Relaxed surfaces of SnGe5 (P-1)

Miller indices refer to the conventional cell with roughly a = 7.1 Å, b = 7.1 Å, c = 7.1 Å, alpha = 80.4°, beta = 109.5°, gamma = 120.0°. A slab's termination, or an adsorbate's site, needn't be the most stable one. Unless it was free, the lattice is the bulk crystal's, which may come from another functional.

A (010) slab (20 Ge and 4 Sn atoms), relaxed in r2SCAN+rVV10:
24
Lattice="7.1091 0 0 2.3611 6.7028 0 0 0 24.5647" pbc="T T F"
Ge 6.783 3.717 6.786
Ge 2.202 0.144 6.881
Sn 1.973 2.685 7.604
Ge 6.716 5.997 7.693
Ge 5.925 2.927 9.024
Ge 3.576 6.321 9.146
Ge 5.95 0.434 9.152
Ge 3.624 3.833 9.294
Ge 2.399 0.462 11.147
Sn 7.101 3.754 11.244
Ge 7.085 6.387 11.173
Ge 2.489 2.911 11.283
Ge 5.8 0.436 13.282
Sn 3.548 6.296 13.321
Ge 5.89 2.886 13.418
Ge 3.565 3.663 13.392
Ge 7.026 6.218 15.27
Ge 2.338 2.913 15.413
Ge 7.074 3.729 15.419
Ge 2.364 0.421 15.54
Ge 3.934 4.054 16.871
Sn 6.316 0.662 16.96
Ge 6.087 3.203 17.684
Ge 3.867 6.333 17.779

A (-111) slab (20 Ge and 4 Sn atoms), relaxed in r2SCAN+rVV10 with the first 8 atoms held:
24
Lattice="7.109 0 0 2.3745 7.8633 0 0 0 23.4355" pbc="T T F"
Ge 7.108 1.067 10.644
Ge 8.254 5.024 10.562
Ge 4.818 1.859 11.049
Ge 5.923 5.627 11.012
Ge 4.87 3.907 12.39
Sn 5.918 7.857 12.387
Ge 1.058 0.742 12.846
Sn 2.384 4.655 12.849
Sn 7.072 2.517 6.871
Ge 8.795 7.595 6.901
Sn 6.436 7.772 7.967
Ge 5.082 3.727 8.105
Ge 4.664 6.01 8.897
Ge 3.4 2.241 8.995
Ge 1.043 2.879 9.338
Ge 2.286 6.853 9.265
Ge 1.166 2.749 14.268
Ge 2.579 6.842 14.276
Ge 5.909 3.561 14.614
Ge 7.339 7.437 14.681
Ge 4.253 1.813 15.342
Ge 5.542 5.935 15.374
Ge 2.102 1.804 16.397
Ge 3.748 7.13 16.47

A (011) slab (30 Ge and 6 Sn atoms), relaxed in r2SCAN+rVV10 with the first 12 atoms held:
36
Lattice="7.1065 0 0 1.1873 9.1015 0 0 0 27.2471" pbc="T T F"
Ge 6.023 2.94 11.674
Ge 2.271 6.162 11.761
Sn 4.74 6.788 12.397
Ge 7.109 0.922 12.561
Ge 2.319 1.511 13.213
Ge 5.984 4.687 13.389
Ge 1.2 5.322 13.802
Ge 4.731 8.719 14.168
Ge 5.867 0.253 14.581
Ge 2.426 3.428 14.757
Ge 4.742 4.017 15.409
Sn 1.192 7.252 15.573
Ge 4.27 1.935 7.182
Ge 4 4.527 7.934
Ge 1.974 6.072 7.887
Sn 6.699 1.515 8.171
Ge 6.319 5.678 8.431
Ge 2.429 8.533 8.752
Ge 3.588 0.392 9.126
Ge 7.179 3.701 9.639
Ge 2.381 4.438 10.039
Ge 5.991 7.517 10.132
Ge 1.159 8.192 10.884
Sn 3.564 2.246 11.028
Ge 3.672 7.923 16.197
Ge 5.873 1.999 16.302
Sn 1.247 2.622 17.005
Ge 4.567 5.825 17.084
Ge 6.901 6.385 17.702
Ge 2.511 0.471 18.037
Ge 4.874 1.323 18.481
Ge 0.901 4.505 18.83
Ge 7.6 8.456 18.783
Ge 3.23 5.558 19.227
Ge 2.675 8.108 19.851
Sn 5.395 3.721 19.97

A (11-1) slab (40 Ge and 8 Sn atoms), relaxed in r2SCAN+rVV10:
48
Lattice="8.214 0 0 -2.0595 10.6561 0 0 0 25.2891" pbc="T T F"
Ge 2.971 0.533 6.738
Ge 5.05 4.276 6.665
Ge -1.157 7.794 6.922
Ge 6.978 3.048 7.649
Ge 7.216 0.623 7.756
Ge 0.903 4.173 7.751
Sn 3.112 7.657 7.759
Sn 3.186 2.882 7.993
Ge 5.356 6.343 8.025
Ge -0.926 10.047 8.037
Ge 2.906 10.283 8.002
Ge 0.717 6.589 8.056
Sn 7.246 2.91 10.414
Ge 5.1 6.403 10.497
Ge -0.934 10.095 10.511
Ge 2.976 10.129 10.507
Ge 1.021 6.529 10.56
Ge 3.086 2.983 10.655
Ge 1.033 8.876 11.301
Ge 1.148 1.716 11.436
Ge 5.067 1.763 11.424
Ge 3.047 5.327 11.397
Ge -1.033 5.391 11.391
Sn 5.122 8.886 11.364
Ge 1.027 1.714 13.898
Ge 5.162 1.778 13.892
Ge 3.141 5.343 13.865
Ge 7.06 5.39 13.853
Sn 1.027 8.875 13.925
Ge 5.116 8.886 13.988
Ge 5.123 4.123 14.634
Ge 7.188 0.576 14.729
Ge 3.109 0.703 14.792
Ge 3.173 7.633 14.782
Ge -1.131 7.666 14.778
Sn 0.963 4.195 14.875
Ge 7.492 0.517 17.233
Ge 2.852 0.763 17.264
Sn 5.022 4.223 17.296
Ge 3.243 7.479 17.287
Ge -1.138 7.714 17.252
Ge 7.306 2.933 17.538
Ge 0.993 6.483 17.533
Sn 3.037 10.105 17.53
Ge 1.231 4.058 17.64
Ge -0.908 9.968 18.367
Ge 3.159 2.829 18.624
Ge 5.238 6.572 18.551

A (2-12) slab (50 Ge and 10 Sn atoms), relaxed in r2SCAN+rVV10:
60
Lattice="11.6022 0 0 -0.0059 12.31 0 0 0 22.6764" pbc="T T F"
Ge 0.51 8.116 6.677
Ge 0.39 4.257 6.845
Ge 8.335 1.88 6.897
Ge 8.321 6.282 6.908
Ge 0.193 12.153 6.94
Ge 8.2 10.238 7.023
Sn 1.609 2.01 7.631
Ge 1.498 10.164 7.606
Sn 7.024 4.087 7.653
Ge 1.691 6.192 7.678
Ge 7.041 12.274 7.745
Ge 7.034 8.188 7.78
Ge 10.875 4.085 9.095
Ge 5.117 0.06 9.235
Ge 9.448 2.048 9.153
Ge 9.351 6.065 9.202
Ge 5.058 8.101 9.171
Sn 11.002 8.233 9.175
Ge 10.917 0.033 9.3
Ge 3.665 2.035 9.307
Ge 4.971 4.119 9.321
Ge 3.572 6.143 9.263
Sn 3.544 10.257 9.253
Ge 9.351 10.392 9.254
Ge 6.583 8.172 11.161
Ge 7.918 10.238 11.241
Sn 0.686 4.089 11.318
Ge 6.458 4.214 11.325
Ge 8.015 6.157 11.294
Ge 6.464 12.229 11.314
Ge 0.684 -0.001 11.383
Ge 2.242 1.942 11.351
Sn 8.014 2.067 11.358
Ge 2.229 6.236 11.362
Ge 0.776 8.228 11.436
Ge 2.11 10.294 11.515
Ge 5.127 0.013 13.414
Ge 3.728 2.037 13.355
Ge 5.035 4.121 13.369
Ge 3.583 6.096 13.441
Ge 9.385 6.123 13.376
Ge 10.944 8.074 13.422
Sn 5.15 8.209 13.424
Ge 10.951 0.091 13.475
Ge 10.854 4.108 13.523
Sn 9.294 10.233 13.501
Ge 3.636 10.365 13.505
Ge 9.426 2.071 13.581
Ge 1.653 6.192 14.931
Ge 1.66 10.278 14.896
Sn 1.676 2.069 15.024
Sn 7.09 4.146 15.046
Ge 7.002 12.274 14.999
Ge 7.196 8.302 15.071
Ge 8.5 6.313 15.737
Ge 0.494 8.228 15.654
Ge 8.31 1.899 15.831
Ge 0.365 4.276 15.779
Ge 0.372 12.184 15.768
Ge 8.183 10.35 15.999

A (01-1) slab (30 Ge and 6 Sn atoms), relaxed in r2SCAN+rVV10 with the first 12 atoms held:
36
Lattice="7.1065 0 0 -1.1952 9.1022 0 0 0 27.3126" pbc="T T F"
Sn 3.545 7.845 11.674
Sn -0.003 4.642 11.865
Ge 2.466 3.954 12.435
Ge 5.975 0.842 12.659
Ge 1.185 0.141 13.19
Ge 3.536 5.916 13.446
Ge 2.427 2.097 14.029
Ge 5.859 5.451 14.044
Ge 4.75 1.631 14.627
Ge -0.005 7.406 14.884
Ge 2.311 6.706 15.415
Ge 5.82 3.593 15.638
Sn 1.981 8.813 7.217
Sn 6.401 4.284 7.341
Ge 1.488 6.069 7.994
Ge 4.351 9.093 8.383
Ge 3.81 5.025 8.589
Ge -0.09 1.957 8.785
Ge 2.29 1.256 9.347
Ge 4.934 7.023 9.53
Ge 0.186 6.551 10.085
Ge 3.533 3.232 10.308
Ge 5.839 2.536 10.891
Ge 1.074 8.596 11.092
Sn 1.179 2.838 16.24
Sn 3.607 8.802 16.388
Ge 6.035 8.011 17.077
Ge 2.3 5.06 17.24
Ge 4.603 4.239 17.676
Ge 1.213 0.93 18.121
Ge 3.547 0.151 18.71
Ge 5.604 6.208 18.798
Ge 5.074 2.129 18.904
Ge 0.765 5.06 19.373
Ge 2.83 6.674 19.403
Ge 0.184 2.43 19.891

A (1-20) slab (30 Ge and 6 Sn atoms), relaxed in r2SCAN+rVV10 with the first 15 atoms held:
36
Lattice="7.1091 0 0 3.5426 11.7919 0 0 0 24.6583" pbc="T T F"
Ge 5.875 2.509 10.521
Ge 8.277 10.471 10.639
Ge 7.056 6.333 10.682
Ge 4.736 7.038 11.018
Ge 5.956 11.176 10.974
Ge 3.595 3.208 11.135
Sn 4.715 9.3 12.35
Ge 2.481 1.399 12.354
Ge 3.539 5.363 12.357
Sn 7.116 2.134 12.806
Ge 8.293 6.072 12.798
Ge 9.351 10.036 12.801
Ge 8.236 8.226 14.02
Ge 7.095 4.397 14.137
Ge 5.875 0.258 14.181
Ge 5.731 3.917 7.076
Ge 2.291 1.388 7.283
Ge 5.5 9.119 7.635
Ge 4.65 1.662 7.79
Ge 3.983 5.334 8.027
Ge 3.731 7.669 8.778
Ge 4.91 11.36 8.759
Sn 2.25 3.556 8.855
Sn 8.051 8.289 9.119
Ge 6.075 0.298 9.285
Ge 6.872 4.328 9.282
Ge 4.823 5.254 14.43
Ge 3.575 1.096 14.559
Ge 5.979 9.165 14.699
Ge 4.435 7.433 15.417
Ge 0.495 0.746 15.772
Sn 3.921 3.333 15.965
Ge 6.115 11.253 16.177
Ge 1.528 4.706 16.323
Ge 6.812 3.072 16.533
Sn 9.114 7.501 16.525

A (110) slab (30 Ge and 6 Sn atoms), relaxed in r2SCAN+rVV10 with the first 15 atoms held:
36
Lattice="7.1091 0 0 3.5408 11.7852 0 0 0 24.6136" pbc="T T F"
Ge 4.775 7.124 10.472
Ge 3.595 3.291 10.641
Ge 5.916 10.997 10.677
Ge 7.095 6.505 10.947
Ge 5.875 2.425 10.984
Ge 8.236 10.377 11.152
Ge 5.932 0.357 12.347
Ge 8.169 8.232 12.319
Sn 7.116 4.289 12.357
Ge 2.481 3.553 12.806
Sn 3.534 7.496 12.768
Ge 4.718 11.428 12.778
Ge 2.414 1.408 13.973
Ge 4.775 9.36 14.141
Ge 3.555 5.281 14.178
Ge 4.946 5.678 7.241
Ge 8.387 7.996 7.251
Ge 5.047 0.732 7.458
Ge 6.031 7.899 7.838
Ge 6.778 4.388 8.166
Ge 6.922 1.982 8.725
Sn 9.217 10.132 8.698
Ge 8.405 6.071 8.86
Sn 2.583 1.348 9.081
Ge 3.605 5.341 9.319
Ge 4.66 9.36 9.276
Ge 4.74 0.654 14.503
Ge 7.095 8.608 14.494
Ge 5.918 4.731 14.711
Ge 6.172 2.417 15.391
Ge 6.867 6.64 15.958
Ge 2.449 6.37 16.139
Ge 3.362 9.034 16.09
Sn 1.062 0.919 16.244
Sn 8.1 10.365 16.292
Ge 4.523 7.269 17.359

A (101) slab (30 Ge and 6 Sn atoms), relaxed in r2SCAN+rVV10 with the first 14 atoms held:
36
Lattice="7.105 0 0 2.3747 10.5941 0 0 0 25.9561" pbc="T T F"
Ge 7.109 0.79 11.023
Ge 4.836 6.069 11.036
Ge 1.208 2.86 11.57
Ge 5.942 8.133 11.755
Ge 3.538 2.461 12.227
Ge 8.272 7.734 12.412
Ge 4.644 4.525 12.946
Ge 2.371 9.804 12.959
Sn 7.119 3.969 13.628
Ge 4.673 9.169 13.567
Sn 3.541 0.797 14.25
Ge 8.362 6.191 14.311
Ge 6.016 0.241 14.933
Ge 3.559 5.556 14.92
Ge 0.558 1.706 7.255
Ge 6.572 7.681 7.731
Ge 2.537 2.888 8.222
Ge 5.156 2.994 8.312
Ge 8.72 8.51 8.609
Ge 3.287 10.428 8.917
Ge 6.088 5.3 9.028
Sn 5.908 9.694 9.602
Ge 1.232 4.448 9.669
Ge 4.771 1.462 10.321
Sn 2.412 6.695 10.329
Ge 4.735 7.656 15.588
Ge 6.992 2.364 15.688
Ge 7.132 7.24 16.215
Ge 2.243 1.875 16.296
Ge 3.27 4.02 16.848
Ge 8.358 9.391 16.94
Sn 7.649 4.857 17.585
Ge 5.542 2.997 17.715
Ge 2.922 0.041 17.757
Sn 3.659 8.463 17.953
Ge 5.105 0.524 18.696

A (1-11) slab (30 Ge and 6 Sn atoms), relaxed in r2SCAN+rVV10 with the first 14 atoms held:
36
Lattice="7.109 0 0 -2.3716 10.591 0 0 0 25.8086" pbc="T T F"
Ge -0.004 4.057 10.878
Ge 2.447 9.294 11.035
Ge -1.262 6.059 11.532
Ge 3.56 0.705 11.689
Ge 1.229 0.178 12.226
Ge 3.557 5.551 12.262
Sn -0.009 2.394 12.901
Ge 2.498 7.688 12.882
Ge 4.614 1.837 13.581
Sn 0.012 7.132 13.561
Ge 3.555 3.975 14.201
Ge -1.226 9.348 14.236
Ge 3.552 8.82 14.773
Ge 1.265 3.466 14.931
Ge -0.551 4.818 7.2
Ge 2.728 0.46 7.624
Ge 4.577 6.044 8.185
Ge 1.993 6.053 8.192
Ge 0.619 0.953 8.742
Ge 6.173 2.957 8.866
Sn 1.051 8.551 8.883
Sn 3.575 2.285 9.556
Ge -1.367 7.68 9.647
Ge 2.363 4.633 10.272
Ge 4.712 9.793 10.337
Ge 4.704 0.269 15.531
Ge 0.077 5.509 15.63
Ge 4.818 4.901 16.112
Ge -0.012 10.297 16.194
Ge 1.204 1.944 16.904
Sn 3.887 7.237 16.861
Ge -0.444 7.973 17.39
Ge 4.154 3.147 17.707
Ge 1.389 6.238 17.747
Sn 5.862 1.012 17.88
Ge 1.999 3.675 18.693

A (1-11) slab (60 Ge and 12 Sn atoms), relaxed in r2SCAN+rVV10:
72
Lattice="10.8533 0 0 3.1069 13.8744 0 0 0 26.4626" pbc="T T F"
Ge 7.831 13.303 7.192
Ge 1.516 4.267 7.644
Ge 8.216 10.806 8.078
Ge 6.48 0.755 8.327
Ge 7.138 3.124 8.39
Ge 3.934 12.907 8.365
Ge 7.496 8.396 8.478
Ge 4.781 7.61 8.708
Sn 9.757 4.098 8.828
Ge 2.488 6.232 8.78
Ge 3.054 0.151 8.96
Sn 10.493 10.92 9.322
Sn 2.999 2.837 9.474
Ge 9.206 6.714 9.467
Sn 4.532 10.297 9.508
Ge 11.059 13.416 9.829
Ge 5.495 3.705 10.168
Ge 11.553 7.149 10.22
Ge 10.321 0.056 10.295
Ge 7.077 10.619 10.41
Ge 5.467 6.173 10.677
Ge 10.139 2.453 10.962
Ge 7.109 13.03 10.995
Ge 11.671 9.428 11.102
Ge 7.726 6.831 11.443
Ge 9.334 13.811 11.625
Ge 1.532 3.23 11.663
Ge 3.045 10.293 11.704
Ge 1.429 5.653 12.091
Ge 6.166 2.321 12.218
Ge 7.747 9.151 12.278
Ge 2.989 12.652 12.36
Ge 8.526 2.814 12.787
Sn 3.865 6.392 12.756
Ge 10.036 9.799 12.934
Sn 5.436 13.367 13.003
Sn 8.519 5.36 13.46
Ge 3.918 8.929 13.528
Ge 2.322 2.038 13.676
Sn 10.09 12.336 13.706
Ge 10.966 6.076 14.103
Ge 4.682 2.532 14.245
Ge 6.208 9.576 14.185
Ge 12.526 13.074 14.372
Ge 9.316 1.623 14.8
Ge 4.621 4.916 14.838
Ge 10.91 8.435 14.759
Ge 6.229 11.897 15.019
Ge 2.284 9.3 15.361
Ge 0.709 2.4 15.501
Ge 6.846 5.697 15.468
Ge 8.487 12.554 15.785
Ge 6.878 8.108 16.053
Ge 11.38 4.797 16.168
Ge 13.256 11.579 16.242
Ge 5.353 1.148 16.294
Ge 2.896 5.312 16.633
Sn 7.849 2.016 16.989
Sn 9.423 8.43 16.954
Ge 4.749 12.013 16.996
Sn 3.462 7.807 17.14
Ge 7.794 4.702 17.502
Sn 1.091 0.755 17.635
Ge 11.467 12.495 17.683
Ge 9.174 11.118 17.755
Ge 6.459 10.331 17.984
Ge 3.71 1.729 18.072
Ge 4.368 4.098 18.136
Ge 10.021 5.821 18.098
Ge 5.739 7.921 18.384
Ge 9.332 0.586 18.819
Ge 6.123 5.425 19.271
